Relaxed structures from a DFT study of Cl on O's site in amorphous In-Ga oxide (In:Ga = 3:1)

They can include metastable forms and reference structures, such as a clean host or a free molecule. Learned potentials proposed many of the starting structures, and made any amorphous part.

A periodic cell (ClGa18In54O107, charge +1), relaxed in r2SCAN:
180
Lattice="13.3577 0 0 0 13.3577 0 0 0 13.3577" pbc="T T T"
O 8.709 2.116 0.025
O 2.169 0.009 0.05
Ga 11.689 10.368 0.061
In 0.926 8.735 0.181
In 13.311 4.759 0.301
O 0.145 10.645 0.322
O 11.592 5.96 0.532
O 11.771 8.554 0.46
O 8.278 8.759 0.465
O 6.427 6.113 0.723
O 2.773 10.087 0.684
O 11.748 3.162 0.886
O 3.561 2.491 1.027
In 10.098 4.469 1.062
Ga 4.355 9.204 1.243
O 10.706 11.441 1.162
In 1.409 1.691 1.406
Ga 11.682 12.977 1.416
O 6.531 3.063 1.534
In 1.508 11.833 1.451
In 6.514 11.946 1.574
O 0.022 13.349 1.572
O 1.382 4.519 1.747
O 4.909 13.212 1.708
O 1.184 7.627 1.838
In 2.72 6.123 1.881
In 8.19 1.9 2.031
O 9.366 6.289 1.98
In 11.408 7.209 2.245
O 4.184 7.636 2.16
Ga 8.382 9.035 2.219
O 5.453 10.276 2.184
Ga 4.854 3.09 2.257
O 10.51 0.533 2.477
O 7.783 13.339 2.559
O 9.489 3.352 2.783
O 4.385 4.82 2.762
In 5.867 6.423 2.778
O 7.996 10.738 2.768
O 2.278 0.311 2.888
In 11.45 2.376 2.92
O 0.166 2.329 3.143
In 9.604 12.039 3.089
O 9.873 8.535 3.213
O 7.143 8.099 3.347
O 0.914 10.751 3.25
O 12.061 5.367 3.384
In 4.215 0.241 3.647
In 1.1 8.655 3.555
In 0.59 4.349 3.713
O 4.933 2.19 3.897
O 11.193 11.012 3.893
O 1.944 5.996 4.01
O 12.479 8.058 3.96
In 6.294 10.143 4.113
O 7.469 5.279 4.245
In 8.778 6.872 4.151
Ga 7.275 0.121 4.413
Ga 12.938 11.378 4.368
O 5.793 12.394 4.42
O 7.546 1.955 4.501
In 1.276 1.015 4.621
O 12.907 13.162 4.555
O 2.111 3.143 4.818
In 3.476 4.826 4.765
O 4.36 9.937 4.827
O 10.803 2.343 4.916
O 4.891 6.572 4.871
In 8.998 3.522 4.985
In 10.947 9.246 4.992
O 8.739 12.579 4.976
In 12.258 6.309 5.294
O 1.98 8.637 5.317
Ga 6.065 2.626 5.538
O 10.386 7.229 5.577
O 3.106 13.323 5.565
In 3.907 8.121 5.816
O 7.538 10.115 5.788
In 11.683 0.784 5.938
O 12.79 10.295 5.923
O 4.897 4.005 6.024
O 13.093 4.509 5.963
In 3.91 11.386 6.145
In 6.347 5.649 6.172
O 10.14 4.717 6.34
O 7.796 7.164 6.427
Ga 8.867 11.431 6.407
O 0.355 1.462 6.487
O 7.442 3.771 6.545
O 5.746 1.19 6.647
O 10.07 10.053 6.691
In 1.361 3.284 6.822
O 10.55 12.666 6.884
O 13.273 7.288 7.031
Ga 7.152 8.828 7.04
In 0.972 9.303 6.993
O 2.439 5.143 7.054
O 5.319 8.881 7.216
In 3.771 0.812 7.447
In 11.662 3.824 7.433
O 2.291 10.87 7.377
In 9.471 6.339 7.453
O 5.011 12.312 7.622
Ga 1.536 6.558 7.705
O 2.713 7.96 7.724
O 11.172 1.84 7.775
In 11.647 11.038 7.764
O 3.011 2.611 7.945
O 5.206 6.162 7.941
O 7.922 12.093 7.926
Ga 6.681 0.194 7.967
In 4.17 4.367 8.11
O 13.253 12.472 8.05
O 8.104 1.44 8.18
O 0.086 3.179 8.539
In 9.751 0.329 8.569
In 7.69 3.419 8.721
O 10.26 7.736 8.716
O 7.748 9.007 8.743
Ga 1.487 11.851 8.702
In 12.953 1.063 8.822
O 13.036 9.634 8.77
O 5.646 3.313 9.022
In 4.52 8.01 8.956
O 11.708 5.276 9.07
In 12.274 7.474 9.057
O 2.773 13.148 9.112
O 8.829 5.118 9.163
O 10.019 11.278 9.261
Ga 8.214 10.674 9.446
O 0.889 6.54 9.457
In 4.68 11.802 9.629
O 5.86 0.355 9.684
O 11.351 0.125 9.862
O 4.046 9.849 9.888
In 0.305 4.551 10.023
In 8.9 7.901 10.297
O 6.623 11.142 10.361
O 1.182 11.408 10.498
O 0.424 1.301 10.725
In 5.388 2.227 10.721
O 4.09 6.992 10.697
Ga 13.344 9.954 10.707
In 10.281 4.795 10.759
Ga 10.64 12.087 10.811
O 7.667 2.735 10.858
O 2.192 4.612 10.858
O 10.551 2.716 10.989
O 12.376 8.333 10.976
O 8.97 13.317 10.992
O 8.782 9.811 11.102
In 2.069 0.108 11.22
In 2.12 6.711 11.338
In 6.969 12.882 11.491
O 3.482 1.783 11.557
Ga 9.106 1.768 11.601
O 10.187 6.764 11.626
O 7.195 7.398 11.582
O 1.648 8.923 11.565
O 11.761 10.869 11.614
O 3.916 12.187 11.638
O 12.405 4.45 11.668
In 3.382 10.124 11.849
In 12.475 2.342 12.028
O 5.245 4.122 12.048
In 7.02 9.59 12.241
In 5.237 6.415 12.347
Ga 11.867 7.237 12.421
O 6.074 1.131 12.468
In 3.058 3.687 12.539
Cl 11.231 0.338 12.712
O 0.417 6.692 12.659
O 8.816 4.767 12.767
O 5.007 8.979 12.832
In 7.069 3.51 12.901
O 0.957 2.858 13.064
O 7.067 11.533 13.054
O 3.247 5.864 13.153
In 4.21 0.601 13.289
In 8.335 6.739 13.348

A periodic cell (ClGa18In54O107, charge +1), relaxed in HSE06:
180
Lattice="13.3577 0 0 0 13.3577 0 0 0 13.3577" pbc="T T T"
O 8.7 2.125 0.031
Ga 11.668 10.347 0.043
O 2.195 13.355 0.039
In 8.295 6.738 0.069
In 0.963 8.711 0.113
O 0.139 10.597 0.2
In 13.297 4.75 0.293
O 11.715 8.545 0.453
O 8.29 8.756 0.504
O 11.592 5.956 0.551
O 2.791 10.148 0.697
O 6.378 6.178 0.754
O 11.743 3.176 0.895
O 3.571 2.502 1.035
In 10.102 4.476 1.066
Ga 4.35 9.259 1.249
O 10.731 11.441 1.153
In 1.404 1.657 1.41
In 1.497 11.776 1.366
Ga 11.709 12.964 1.417
O 6.525 3.072 1.518
In 6.524 11.954 1.581
O 0.059 13.295 1.555
O 1.36 4.557 1.736
O 4.922 13.212 1.712
O 1.179 7.666 1.814
In 2.688 6.146 1.868
In 8.174 1.93 2.026
O 9.378 6.286 2.002
In 11.408 7.208 2.246
O 4.113 7.694 2.159
O 5.474 10.284 2.213
Ga 4.861 3.117 2.26
Ga 8.368 9.04 2.258
O 7.814 0.002 2.531
O 10.569 0.508 2.502
O 9.494 3.342 2.764
O 4.391 4.85 2.754
In 5.774 6.528 2.761
O 7.999 10.75 2.78
O 2.3 0.376 2.901
In 11.439 2.381 2.912
O 0.154 2.337 3.127
In 9.618 12.041 3.077
O 9.863 8.525 3.231
O 0.884 10.751 3.195
O 12.085 5.385 3.406
O 7.144 8.071 3.36
In 1.088 8.677 3.532
In 4.223 0.263 3.647
In 0.596 4.357 3.696
O 4.949 2.201 3.889
O 11.193 11.001 3.866
O 1.963 5.991 3.997
O 12.48 8.061 3.952
In 6.275 10.213 4.141
In 8.795 6.859 4.151
Ga 12.931 11.385 4.333
Ga 7.301 0.138 4.379
O 7.613 5.212 4.353
O 5.815 12.431 4.381
O 7.553 1.959 4.524
In 1.276 1.037 4.604
O 12.929 13.158 4.565
In 3.486 4.823 4.742
O 2.098 3.175 4.811
O 10.792 2.355 4.901
O 4.916 6.58 4.859
O 4.363 9.964 4.872
O 8.731 12.557 4.948
In 8.997 3.545 5.009
In 10.947 9.247 4.977
In 12.266 6.319 5.299
O 1.984 8.666 5.286
Ga 6.076 2.614 5.563
O 10.404 7.231 5.583
O 3.1 13.316 5.56
In 3.905 8.122 5.802
O 7.512 10.091 5.789
In 11.713 0.822 5.914
O 12.781 10.305 5.892
O 4.907 4.012 5.989
O 13.101 4.539 5.993
In 6.374 5.635 6.166
In 3.804 11.38 6.163
O 10.147 4.709 6.383
Ga 8.81 11.418 6.379
O 0.366 1.484 6.452
O 7.811 7.148 6.45
O 7.424 3.741 6.595
O 10.055 10.086 6.647
O 5.725 1.191 6.676
In 1.365 3.287 6.82
O 10.56 12.707 6.833
O 13.288 7.301 7.05
Ga 7.147 8.8 7.044
In 0.93 9.282 6.958
O 2.438 5.128 7.086
O 5.324 8.817 7.211
In 11.69 3.842 7.443
O 2.205 10.853 7.387
In 3.75 0.783 7.454
In 9.483 6.339 7.461
O 4.94 12.296 7.614
Ga 1.546 6.553 7.718
O 2.72 7.951 7.693
In 11.608 11.073 7.701
O 11.197 1.862 7.753
O 3.03 2.597 7.903
O 5.221 6.125 7.912
O 7.888 12.112 7.876
Ga 6.675 0.213 7.98
In 4.196 4.338 8.068
O 13.202 12.493 8.098
O 8.095 1.447 8.24
In 9.759 0.355 8.482
O 0.107 3.162 8.556
In 7.677 3.432 8.749
O 10.278 7.701 8.748
O 7.779 8.999 8.73
O 12.905 9.661 8.721
Ga 1.431 11.835 8.725
In 12.918 1.072 8.859
In 4.519 7.96 8.942
O 5.64 3.332 9.067
O 11.751 5.274 9.077
In 12.293 7.478 9.093
O 2.715 13.128 9.116
O 8.854 5.099 9.17
O 9.972 11.342 9.238
Ga 8.209 10.661 9.439
O 0.903 6.53 9.466
In 4.69 11.769 9.608
O 5.829 0.348 9.675
O 11.268 0.197 9.87
O 4.117 9.808 9.867
In 0.332 4.549 10.022
In 8.911 7.88 10.317
O 6.64 11.164 10.34
O 1.113 11.315 10.492
Ga 13.081 10.104 10.619
O 0.412 1.244 10.75
In 5.389 2.213 10.731
In 10.332 4.793 10.727
O 4.17 6.89 10.662
Ga 10.521 12.171 10.81
O 7.66 2.729 10.876
O 2.186 4.585 10.899
O 10.547 2.738 11.033
O 12.47 8.392 11.005
O 8.77 9.79 11.093
O 8.938 13.315 11.092
In 2.103 0.115 11.217
In 2.187 6.66 11.358
In 6.941 12.863 11.502
O 3.49 1.784 11.573
Ga 9.107 1.775 11.614
O 10.28 6.74 11.563
O 7.242 7.38 11.621
O 11.618 10.919 11.599
O 3.888 12.152 11.581
O 12.443 4.41 11.659
O 1.94 8.725 11.681
In 3.465 10.084 11.83
In 12.494 2.332 12.038
O 5.266 4.104 12.075
In 5.26 6.349 12.33
In 7.058 9.574 12.28
Ga 11.89 7.235 12.432
O 6.053 1.103 12.461
In 3.059 3.672 12.569
O 0.395 6.664 12.64
Cl 11.245 0.366 12.734
O 8.789 4.804 12.822
In 7.09 3.502 12.894
O 5.057 9.028 12.866
O 0.959 2.832 13.096
O 7.045 11.521 13.062
O 3.273 5.825 13.168
In 4.211 0.628 13.323

A periodic cell (Ga18In54O108), relaxed in r2SCAN:
180
Lattice="13.3577 0 0 0 13.3577 0 0 0 13.3577" pbc="T T T"
In 8.349 6.751 0.037
O 2.169 13.32 0.035
O 8.755 2.264 0.095
In 1.001 8.693 0.122
Ga 11.671 10.362 0.063
In 13.266 4.655 0.252
O 0.146 10.564 0.26
O 11.587 5.928 0.543
O 11.686 8.55 0.478
O 8.277 8.756 0.495
O 6.451 6.031 0.728
O 2.795 10.087 0.701
O 11.724 3.116 0.914
Ga 11.489 13.219 0.883
O 3.548 2.451 1.048
O 10.657 11.549 0.995
In 10.09 4.436 1.081
Ga 4.358 9.186 1.255
O 13.211 0.015 1.404
In 1.331 1.628 1.373
In 1.389 11.842 1.407
O 6.519 3.046 1.571
In 6.516 11.919 1.571
O 1.355 4.505 1.707
O 4.876 13.143 1.718
O 1.172 7.623 1.822
In 2.699 6.104 1.876
O 9.366 6.271 2.005
In 8.21 1.903 2.06
O 4.192 7.6 2.149
O 10.403 0.6 2.221
Ga 8.383 9.049 2.248
O 5.475 10.242 2.195
Ga 4.835 3.064 2.277
In 11.413 7.194 2.251
O 7.751 13.342 2.53
O 9.482 3.373 2.84
O 4.365 4.798 2.772
In 5.871 6.393 2.797
O 8.028 10.761 2.762
O 2.219 0.267 2.869
In 11.445 2.291 2.894
In 9.677 12.08 2.95
O 0.159 2.305 3.149
O 9.869 8.52 3.233
O 0.879 10.769 3.217
O 12.072 5.391 3.402
O 7.138 8.107 3.356
In 1.093 8.684 3.523
In 4.185 0.199 3.636
In 0.574 4.332 3.677
O 11.174 10.984 3.83
O 4.92 2.143 3.906
O 1.921 5.976 3.996
O 12.482 8.081 3.965
In 6.3 10.145 4.122
O 7.392 5.324 4.216
In 8.775 6.862 4.154
Ga 12.894 11.392 4.325
Ga 7.299 0.086 4.384
O 5.799 12.384 4.429
O 7.547 1.926 4.523
O 12.89 13.174 4.538
In 1.277 1.011 4.618
O 2.102 3.137 4.809
In 3.464 4.832 4.773
O 4.358 9.937 4.836
O 10.79 2.265 4.874
O 4.856 6.573 4.884
O 8.805 12.578 4.897
In 9.025 3.466 5.021
In 10.93 9.263 5.006
In 12.305 6.336 5.295
O 1.961 8.637 5.299
Ga 6.063 2.608 5.54
O 10.406 7.224 5.581
O 3.107 13.309 5.562
In 3.894 8.13 5.83
O 7.547 10.14 5.784
O 12.757 10.326 5.903
In 11.697 0.778 5.951
O 4.899 3.994 6.013
O 13.096 4.513 5.968
In 6.349 5.656 6.16
In 3.906 11.374 6.165
O 10.135 4.698 6.359
O 7.81 7.177 6.427
Ga 8.873 11.481 6.375
O 0.393 1.436 6.51
O 7.45 3.775 6.541
O 5.755 1.204 6.692
O 10.052 10.081 6.715
In 1.373 3.295 6.809
O 10.551 12.684 6.894
Ga 7.185 8.859 7.05
In 0.921 9.306 6.961
O 2.457 5.148 7.058
O 13.29 7.298 7.06
O 5.348 8.861 7.219
In 9.498 6.361 7.441
O 2.274 10.835 7.38
In 3.784 0.792 7.465
In 11.682 3.853 7.462
O 5.009 12.304 7.628
O 11.198 1.865 7.732
Ga 1.55 6.556 7.734
O 2.724 7.961 7.728
In 11.593 11.068 7.821
O 3.018 2.598 7.931
O 5.235 6.136 7.933
O 7.954 12.153 7.891
Ga 6.729 0.239 7.993
In 4.19 4.345 8.111
O 13.252 12.443 8.096
O 8.142 1.491 8.25
O 0.12 3.202 8.53
In 9.781 0.341 8.609
O 10.305 7.745 8.715
O 7.831 9.051 8.731
Ga 1.493 11.81 8.723
In 13.032 1.085 8.763
In 7.699 3.467 8.765
O 12.954 9.652 8.76
O 5.656 3.301 9.048
In 4.548 7.975 8.955
O 11.729 5.277 9.105
In 12.303 7.476 9.132
O 2.777 13.108 9.115
O 8.82 5.195 9.187
O 10.062 11.51 9.418
O 0.897 6.502 9.479
Ga 8.366 10.679 9.523
In 4.762 11.773 9.632
O 5.888 0.353 9.702
O 11.413 0.328 9.872
O 4.164 9.816 9.907
In 0.315 4.502 10.079
In 8.887 7.813 10.27
O 6.729 11.149 10.36
O 1.19 11.32 10.513
O 4.162 6.869 10.646
O 0.497 1.274 10.679
Ga 13.131 10.118 10.668
In 5.444 2.234 10.781
In 10.311 4.789 10.782
O 10.482 2.725 10.933
O 7.638 2.795 10.934
O 2.214 4.558 10.873
O 12.461 8.419 11.043
O 8.98 0.051 11.111
O 8.835 9.703 11.118
Ga 10.758 12.501 11.089
In 2.116 0.093 11.212
In 2.18 6.648 11.346
In 6.997 12.873 11.518
O 3.52 1.755 11.576
O 10.286 6.766 11.566
O 7.218 7.355 11.602
O 1.904 8.739 11.634
O 11.72 10.999 11.638
O 3.949 12.156 11.621
Ga 9.097 1.829 11.691
O 12.389 4.278 11.671
In 3.455 10.09 11.863
In 12.372 2.104 11.967
O 5.231 4.1 12.09
In 7.061 9.56 12.233
In 5.249 6.403 12.358
O 11.251 0.421 12.534
O 6.097 1.086 12.522
Ga 11.892 7.243 12.453
In 3.041 3.639 12.575
O 0.385 6.619 12.617
O 8.85 4.827 12.763
O 5.059 8.927 12.856
O 0.923 2.772 13.033
In 7.07 3.623 12.977
O 7.068 11.493 13.056
O 3.26 5.835 13.164
In 4.214 0.577 13.312

A periodic cell (Ga18In54O108), relaxed in HSE06:
180
Lattice="13.3577 0 0 0 13.3577 0 0 0 13.3577" pbc="T T T"
Ga 11.653 10.335 0.034
O 2.215 13.291 0.01
O 8.732 2.243 0.108
In 1.025 8.683 0.077
In 8.267 6.726 0.153
O 0.132 10.523 0.19
In 13.258 4.66 0.255
O 11.628 8.538 0.471
O 8.264 8.73 0.547
O 11.59 5.932 0.567
O 2.804 10.124 0.675
O 6.371 6.086 0.786
O 11.711 3.142 0.947
Ga 11.53 13.19 0.874
O 3.56 2.47 1.047
O 10.674 11.539 0.974
In 10.101 4.457 1.14
Ga 4.359 9.229 1.263
In 1.401 11.78 1.333
In 1.337 1.575 1.37
O 13.261 13.312 1.376
O 6.503 3.066 1.563
In 6.531 11.936 1.558
O 1.349 4.552 1.686
O 4.912 13.174 1.708
O 1.203 7.67 1.8
In 2.693 6.132 1.869
In 8.181 1.947 2.069
O 9.374 6.268 2.066
O 10.476 0.57 2.22
O 4.159 7.649 2.163
O 5.458 10.293 2.219
Ga 4.826 3.111 2.286
In 11.396 7.201 2.26
Ga 8.364 9.079 2.29
O 7.779 0.017 2.492
O 8.029 10.802 2.748
O 4.328 4.829 2.788
In 5.816 6.457 2.841
O 2.257 0.312 2.869
In 11.447 2.275 2.897
O 9.478 3.356 2.888
In 9.708 12.078 2.925
O 0.162 2.304 3.123
O 0.881 10.75 3.168
O 9.848 8.523 3.256
O 12.091 5.393 3.41
O 7.114 8.171 3.39
In 1.091 8.677 3.518
In 4.212 0.223 3.623
In 0.58 4.333 3.635
O 11.193 10.964 3.787
O 4.941 2.16 3.894
O 1.883 5.995 3.987
O 12.481 8.075 3.95
In 6.277 10.202 4.143
O 7.278 5.433 4.176
In 8.742 6.877 4.166
Ga 7.338 0.082 4.343
Ga 12.906 11.38 4.282
O 5.824 12.423 4.395
O 12.94 13.152 4.541
In 1.292 1.031 4.594
O 7.553 1.912 4.559
O 2.08 3.181 4.797
In 3.427 4.875 4.781
O 8.834 12.564 4.842
O 10.824 2.215 4.879
O 4.789 6.607 4.914
O 4.356 9.982 4.889
In 10.932 9.263 4.987
In 9.073 3.362 5.104
In 12.33 6.339 5.283
O 1.949 8.676 5.298
Ga 6.05 2.622 5.531
O 3.109 13.333 5.543
O 10.42 7.195 5.562
In 3.875 8.177 5.85
O 7.508 10.165 5.812
O 12.742 10.32 5.87
In 11.77 0.753 5.959
O 4.891 4.02 5.976
O 13.087 4.533 6.004
In 6.329 5.684 6.131
In 3.788 11.401 6.169
Ga 8.848 11.501 6.342
O 10.113 4.652 6.416
O 7.827 7.172 6.42
O 0.425 1.445 6.477
O 7.439 3.8 6.509
O 5.717 1.259 6.728
O 10.03 10.097 6.667
In 1.372 3.298 6.802
In 0.872 9.299 6.949
O 10.57 12.687 6.855
O 2.452 5.147 7.074
O 13.296 7.302 7.071
Ga 7.196 8.851 7.055
O 5.37 8.791 7.23
In 9.514 6.367 7.417
O 2.197 10.828 7.387
In 3.752 0.783 7.476
In 11.706 3.838 7.465
O 4.91 12.301 7.62
O 11.228 1.856 7.712
Ga 1.553 6.56 7.743
O 2.735 7.952 7.731
In 11.556 11.066 7.786
O 7.972 12.342 7.768
O 3.033 2.61 7.893
O 5.276 6.088 7.947
Ga 6.759 0.374 7.993
In 4.216 4.32 8.062
O 13.194 12.457 8.092
O 8.175 1.603 8.296
In 9.75 0.327 8.53
O 0.142 3.168 8.541
O 10.308 7.698 8.736
O 7.86 8.991 8.737
O 12.877 9.653 8.735
Ga 1.437 11.828 8.72
In 13.003 1.076 8.802
In 7.682 3.549 8.792
In 4.56 7.918 8.953
O 5.659 3.32 9.081
O 11.756 5.242 9.102
O 2.661 13.169 9.08
O 8.815 5.255 9.226
In 12.3 7.467 9.158
O 10.014 11.488 9.393
O 0.896 6.485 9.484
Ga 8.438 10.542 9.611
In 4.853 11.712 9.588
O 5.904 0.349 9.684
O 11.336 0.33 9.835
O 4.265 9.767 9.902
In 0.338 4.485 10.066
In 8.854 7.658 10.284
O 6.815 11.152 10.322
O 1.14 11.29 10.484
O 4.182 6.823 10.648
Ga 13.047 10.155 10.629
O 0.468 1.22 10.709
In 5.455 2.219 10.784
In 10.384 4.764 10.76
O 2.194 4.542 10.92
O 10.496 2.733 10.998
O 7.643 2.814 10.957
O 12.502 8.432 11.053
Ga 10.735 12.543 11.097
In 2.152 0.097 11.185
O 8.979 0.05 11.182
O 8.835 9.548 11.159
In 2.201 6.616 11.355
O 10.362 6.701 11.511
O 3.945 12.123 11.508
In 7.008 12.847 11.51
O 3.531 1.762 11.583
O 11.649 11.005 11.616
Ga 9.092 1.836 11.704
O 12.439 4.254 11.669
O 7.214 7.285 11.659
O 2.021 8.675 11.666
In 3.51 10.073 11.829
In 12.403 2.106 12.003
O 5.248 4.083 12.113
In 7.082 9.51 12.289
In 5.248 6.337 12.357
O 11.302 0.421 12.537
O 6.087 1.049 12.49
Ga 11.894 7.239 12.461
In 3.041 3.633 12.599
O 0.38 6.627 12.618
O 8.822 4.845 12.874
O 5.082 8.978 12.879
In 7.085 3.603 12.975
O 7.046 11.465 13.042
O 0.915 2.749 13.076
O 3.269 5.812 13.172
In 4.223 0.617 13.33

A periodic cell (ClGa18In54O107, charge -1), relaxed in r2SCAN:
180
Lattice="13.3577 0 0 0 13.3577 0 0 0 13.3577" pbc="T T T"
O 2.19 13.312 0.009
In 1.15 8.671 0.148
Ga 11.936 10.443 0.217
In 13.251 4.573 0.271
O 11.807 8.609 0.52
O 8.251 8.719 0.454
O 2.961 9.881 0.538
O 0.387 10.562 0.482
O 11.65 5.989 0.576
Ga 11.6 0.219 0.7
O 6.544 5.917 0.669
O 3.632 2.44 1.09
O 11.788 3.241 1.241
Ga 4.504 9.075 1.178
O 11.201 11.769 1.192
In 10.193 4.531 1.329
In 1.402 1.827 1.421
O 13.257 0.289 1.501
In 6.537 11.912 1.498
In 1.318 12.08 1.544
O 6.6 3.038 1.634
O 4.877 13.116 1.699
O 1.349 4.521 1.778
In 2.721 6.099 1.897
O 1.215 7.649 1.877
In 8.346 1.895 1.986
O 9.403 6.348 2.04
O 10.388 0.714 2.137
O 4.286 7.535 2.134
Ga 8.389 9.065 2.206
O 5.534 10.198 2.151
Ga 4.909 3.042 2.317
In 11.482 7.286 2.275
O 7.762 0.007 2.467
O 8.124 10.825 2.588
In 5.94 6.344 2.748
O 4.399 4.777 2.764
O 2.25 0.328 2.857
In 9.793 12.13 2.858
O 9.509 3.342 3.004
In 11.5 2.225 3.081
O 9.884 8.576 3.217
O 0.204 2.35 3.285
O 7.156 8.145 3.318
O 0.94 10.887 3.339
O 12.079 5.481 3.433
In 1.097 8.789 3.523
In 4.225 0.191 3.618
In 0.576 4.39 3.723
O 4.968 2.116 3.938
O 11.179 11.02 3.895
O 1.955 6.015 4.029
O 12.503 8.164 4.001
O 7.33 5.385 4.137
In 8.768 6.883 4.122
In 6.273 10.175 4.093
Ga 7.358 0.061 4.325
Ga 12.885 11.407 4.417
O 5.85 12.374 4.363
In 1.304 1.036 4.639
O 7.575 1.875 4.629
O 12.897 13.191 4.649
O 2.171 3.171 4.798
In 3.508 4.843 4.756
O 4.31 9.955 4.783
O 8.876 12.568 4.839
O 4.838 6.585 4.889
In 10.872 9.289 5.014
O 10.853 2.146 5.07
In 9.09 3.309 5.175
In 12.344 6.382 5.314
O 1.93 8.715 5.319
O 10.413 7.205 5.549
O 3.096 13.348 5.51
Ga 6.068 2.557 5.572
O 7.552 10.159 5.711
In 3.848 8.133 5.785
O 4.942 3.985 6.001
O 13.107 4.523 5.971
O 12.703 10.311 5.97
In 6.356 5.664 6.097
In 3.661 11.355 6.07
In 11.771 0.666 6.193
O 7.833 7.176 6.319
Ga 8.856 11.595 6.41
O 0.476 1.477 6.549
O 7.48 3.839 6.54
O 10.179 4.615 6.483
O 5.784 1.153 6.743
O 9.991 10.133 6.704
In 1.446 3.367 6.769
Ga 7.164 8.851 6.929
O 2.537 5.201 7.03
In 0.865 9.242 7.014
O 13.293 7.237 7.091
O 5.332 8.812 7.145
O 10.406 12.761 7.131
In 9.496 6.363 7.376
O 2.106 10.863 7.359
In 3.788 0.786 7.508
In 11.769 3.831 7.558
O 4.646 12.224 7.618
O 2.715 7.947 7.738
Ga 1.567 6.515 7.796
In 11.543 11.007 7.839
O 3.07 2.63 7.881
O 7.81 12.124 7.875
O 11.453 1.808 8.01
O 5.363 6.089 7.968
Ga 6.906 0.41 8.066
In 4.229 4.351 8.098
O 13.047 12.5 8.062
O 8.292 1.673 8.154
O 0.278 3.311 8.524
O 7.772 8.921 8.628
In 0.104 1.15 8.737
O 10.321 7.724 8.658
Ga 1.325 11.858 8.662
In 7.677 3.615 8.767
O 12.997 9.603 8.794
O 2.206 0.127 8.93
In 9.92 0.581 8.914
In 4.592 7.899 8.903
O 5.657 3.235 8.997
O 11.724 5.185 9.25
O 8.777 5.373 9.234
In 12.276 7.355 9.151
Ga 8.322 10.507 9.438
O 10.049 11.246 9.413
O 0.87 6.41 9.502
In 4.882 11.631 9.537
O 5.812 0.34 9.602
O 4.268 9.697 9.924
In 8.805 7.572 10.158
In 0.305 4.332 10.278
O 6.772 11.071 10.3
O 11.362 0.089 10.38
O 1.188 11.386 10.438
O 8.583 0.373 10.623
O 4.096 6.844 10.603
O 10.288 2.641 10.712
Ga 0.076 9.875 10.705
O 0.429 1.411 10.761
In 5.436 2.251 10.785
O 2.254 4.549 10.848
O 7.5 3.12 10.946
In 10.33 4.73 10.919
O 12.419 8.285 11.006
O 8.764 9.472 11.003
Ga 10.741 11.859 11.008
In 2.073 0.115 11.188
In 2.141 6.638 11.304
O 3.847 12.139 11.353
Ga 8.799 1.934 11.539
O 1.701 8.893 11.487
In 6.946 12.795 11.481
O 3.517 1.746 11.557
O 10.233 6.743 11.649
O 7.204 7.191 11.566
O 12.04 10.807 11.737
In 11.982 1.668 11.848
O 12.263 4.024 11.773
In 3.487 10.086 11.816
O 5.186 4.107 12.133
In 7.043 9.477 12.17
In 5.237 6.43 12.337
O 6.078 1.042 12.457
Ga 11.908 7.264 12.487
In 3.084 3.674 12.58
O 0.434 6.589 12.626
Cl 9.224 11.889 12.684
O 5.117 8.695 12.775
O 8.997 4.742 12.922
O 6.369 11.353 12.916
O 1.141 2.921 13.056
In 7.052 3.783 13.084
O 3.25 5.924 13.164
In 4.212 0.597 13.31
O 8.641 2.169 13.332
In 8.455 6.727 13.312
